Relaxed structures: Fm-3m KCl(110) on Immm K2PtS2(011)

4 cells of KCl(110) on 5 of K2PtS2(011), with [001] along [11-1]; the film is strained by +0.1% and −4.4% in the plane and +1.8% along its normal. The learned potential PET-MAD placed the film on the substrate, for up to three pairs of terminations. DFT then relaxed up to 6 Å on each side of the interface, with the rest of the substrate held and the rest of the film rigid, and the same atoms of each slab alone.

The interface (36 Cl, 76 K, 20 Pt and 40 S atoms), relaxed in r2SCAN+rVV10:
172
Lattice="1.8051 5.8401 0 -16.2456 5.8401 0 0 0 53.76" pbc="T T F"
K -0.001 1.288 6.62
K -12.636 7.128 6.62
K -9.026 7.128 6.62
K -5.416 7.128 6.62
K -1.806 7.128 6.62
S -9.029 3.858 6.986
S -5.419 3.858 6.986
S -1.809 3.858 6.986
S -14.444 9.698 6.986
S -10.834 9.698 6.986
Pt -10.836 4.74 8.23
Pt -7.226 4.74 8.23
Pt -3.615 4.74 8.23
Pt -0.005 4.74 8.23
Pt -12.641 10.58 8.23
S -12.639 5.673 9.455
S -9.029 5.673 9.455
S -5.419 5.673 9.455
S -1.809 5.673 9.455
S -14.445 11.513 9.455
K -5.416 2.476 9.988
K -1.806 2.476 9.988
K -14.442 8.316 9.988
K -10.831 8.316 9.988
K -7.221 8.316 9.988
K -14.441 5.433 12.108
K -10.83 5.433 12.108
K -7.22 5.433 12.108
K -3.61 5.433 12.108
K 0 5.433 12.108
S -3.61 2.225 12.614
S 0 2.225 12.614
S -12.635 8.065 12.614
S -9.025 8.065 12.614
S -5.415 8.065 12.614
Pt -5.415 3.152 13.837
Pt -1.805 3.152 13.837
Pt -14.441 8.993 13.837
Pt -10.83 8.993 13.837
Pt -7.22 8.993 13.837
S -10.83 4.08 15.061
S -7.22 4.08 15.061
S -3.61 4.08 15.061
S 0 4.08 15.061
S -12.635 9.92 15.061
K 0 0.871 15.567
K -12.636 6.712 15.567
K -9.025 6.712 15.567
K -5.415 6.712 15.567
K -1.805 6.712 15.567
K -9.025 3.857 17.731
K -5.415 3.857 17.731
K -1.805 3.857 17.731
K -14.441 9.697 17.731
K -10.83 9.697 17.731
S -1.805 0.648 18.237
S -14.441 6.489 18.237
S -10.83 6.489 18.237
S -7.22 6.489 18.237
S -3.61 6.489 18.237
Pt -3.61 1.576 19.461
Pt 0 1.576 19.461
Pt -12.636 7.416 19.461
Pt -9.025 7.416 19.461
Pt -5.415 7.416 19.461
S -5.415 2.504 20.684
S -1.805 2.504 20.684
S -14.441 8.344 20.684
S -10.83 8.344 20.684
S -7.22 8.344 20.684
K -10.83 5.135 21.19
K -7.22 5.135 21.19
K -3.61 5.135 21.19
K 0 5.135 21.19
K -12.636 10.976 21.19
K -0.03 2.18 23.302
K -12.603 8.138 23.268
K -8.985 8.149 23.332
K -3.66 2.178 23.378
K -5.431 8.09 23.41
S -1.862 4.767 23.84
S -12.583 5.03 23.764
S -14.412 10.658 23.799
S -5.468 4.873 23.919
S -9.001 4.986 23.884
Pt -0.013 5.646 25.045
Pt -14.447 5.813 25.03
Pt -3.615 5.717 25.125
Pt -10.817 5.954 25.058
Pt -7.211 5.866 25.163
S -12.646 6.843 26.248
S -0.044 0.635 26.336
S -1.772 6.538 26.334
S -5.364 6.703 26.4
S -9.026 6.871 26.359
K -14.593 9.055 26.541
K -10.856 9.496 26.502
K -1.786 3.226 26.806
K -9.165 3.718 26.838
K -5.441 3.459 26.885
K -10.872 7.393 29.077
Cl -11.563 4.466 29.191
K -6.857 6.702 29.16
Cl -7.5 3.74 29.341
K -2.743 6.177 29.256
Cl -3.48 3.225 29.357
Cl -15.457 8.162 29.407
K -14.56 11.09 29.373
K -13.572 6.488 31.427
Cl -12.683 9.421 31.418
K -1.395 2.524 31.512
K -9.655 4.383 31.513
Cl -0.543 5.463 31.454
Cl -4.732 6.427 31.543
Cl -8.856 7.322 31.468
K -5.535 3.486 31.606
Cl -11.651 5.596 33.697
K -2.595 5.814 33.731
K -6.753 6.992 33.745
Cl -15.634 7.231 33.67
K -10.76 8.522 33.674
K -14.749 10.159 33.652
Cl -3.461 2.883 33.783
Cl -7.619 4.064 33.794
K -1.483 2.028 35.964
K -5.544 3.488 35.964
K -9.605 4.948 35.964
Cl -0.58 4.948 35.964
K -13.667 6.408 35.964
Cl -4.641 6.408 35.964
Cl -8.703 7.868 35.964
Cl -12.764 9.328 35.964
Cl -3.513 2.758 38.209
Cl -7.575 4.218 38.209
Cl -11.636 5.678 38.209
K -2.611 5.678 38.209
Cl -15.698 7.138 38.209
K -6.672 7.138 38.209
K -10.734 8.598 38.209
K -14.795 10.058 38.209
K -1.483 2.028 40.455
K -5.544 3.488 40.455
K -9.605 4.948 40.455
Cl -0.58 4.948 40.455
K -13.667 6.408 40.455
Cl -4.641 6.408 40.455
Cl -8.703 7.868 40.455
Cl -12.764 9.328 40.455
Cl -3.513 2.758 42.701
Cl -7.575 4.218 42.701
Cl -11.636 5.678 42.701
K -2.611 5.678 42.701
Cl -15.698 7.138 42.701
K -6.672 7.138 42.701
K -10.734 8.598 42.701
K -14.795 10.058 42.701
K -1.478 2.031 44.973
K -5.54 3.491 44.973
K -9.601 4.951 44.973
Cl -0.58 4.954 44.966
K -13.663 6.411 44.973
Cl -4.642 6.414 44.966
Cl -8.703 7.874 44.966
Cl -12.764 9.334 44.966
K -2.615 5.678 47.106
K -6.677 7.138 47.106
K -10.738 8.598 47.106
K -14.8 10.058 47.106
Cl -3.51 2.756 47.156
Cl -7.571 4.216 47.156
Cl -11.633 5.676 47.156
Cl -15.694 7.136 47.156

The strained slab of Fm-3m KCl(110) alone (36 Cl and 36 K atoms), relaxed in r2SCAN+rVV10:
72
Lattice="1.8051 5.8401 0 -16.2456 5.8401 0 0 0 32" pbc="T T F"
Cl -15.678 7.161 7.049
Cl -3.519 2.74 7.058
Cl -7.57 4.217 7.053
Cl -11.638 5.654 7.057
K -2.619 5.654 7.126
K -6.665 7.138 7.122
K -10.738 8.57 7.125
K -14.785 10.087 7.117
K -1.47 2.03 9.225
K -5.546 3.481 9.242
K -9.602 4.943 9.232
K -13.66 6.409 9.236
Cl -0.572 4.953 9.267
Cl -4.641 6.401 9.274
Cl -8.696 7.857 9.27
Cl -12.762 9.33 9.267
Cl -3.5 2.764 11.513
Cl -7.578 4.209 11.514
Cl -11.63 5.673 11.515
K -2.6 5.685 11.533
Cl -15.694 7.135 11.513
K -6.671 7.132 11.535
K -10.731 8.594 11.531
K -14.788 10.054 11.534
K -1.478 2.027 13.759
K -5.539 3.487 13.759
K -9.6 4.947 13.759
Cl -0.575 4.947 13.759
K -13.662 6.408 13.759
Cl -4.636 6.408 13.759
Cl -8.698 7.868 13.759
Cl -12.759 9.328 13.759
Cl -3.508 2.757 16.005
Cl -7.57 4.218 16.005
Cl -11.631 5.678 16.005
K -2.606 5.678 16.005
Cl -15.692 7.138 16.005
K -6.667 7.138 16.005
K -10.729 8.598 16.005
K -14.79 10.058 16.005
K -1.478 2.027 18.251
K -5.539 3.487 18.251
K -9.6 4.947 18.251
Cl -0.575 4.947 18.251
K -13.662 6.408 18.251
Cl -4.636 6.408 18.251
Cl -8.698 7.868 18.251
Cl -12.759 9.328 18.251
Cl -3.508 2.757 20.496
Cl -7.57 4.218 20.496
Cl -11.631 5.678 20.496
K -2.606 5.678 20.496
Cl -15.692 7.138 20.496
K -6.667 7.138 20.496
K -10.729 8.598 20.496
K -14.79 10.058 20.496
K -1.473 2.03 22.768
K -5.535 3.49 22.768
K -9.596 4.95 22.768
Cl -0.575 4.953 22.761
K -13.657 6.411 22.768
Cl -4.637 6.413 22.761
Cl -8.698 7.873 22.761
Cl -12.759 9.334 22.761
K -2.61 5.678 24.901
K -6.672 7.138 24.901
K -10.733 8.598 24.901
K -14.795 10.058 24.901
Cl -3.505 2.755 24.951
Cl -7.566 4.215 24.951
Cl -11.627 5.675 24.951
Cl -15.689 7.135 24.951
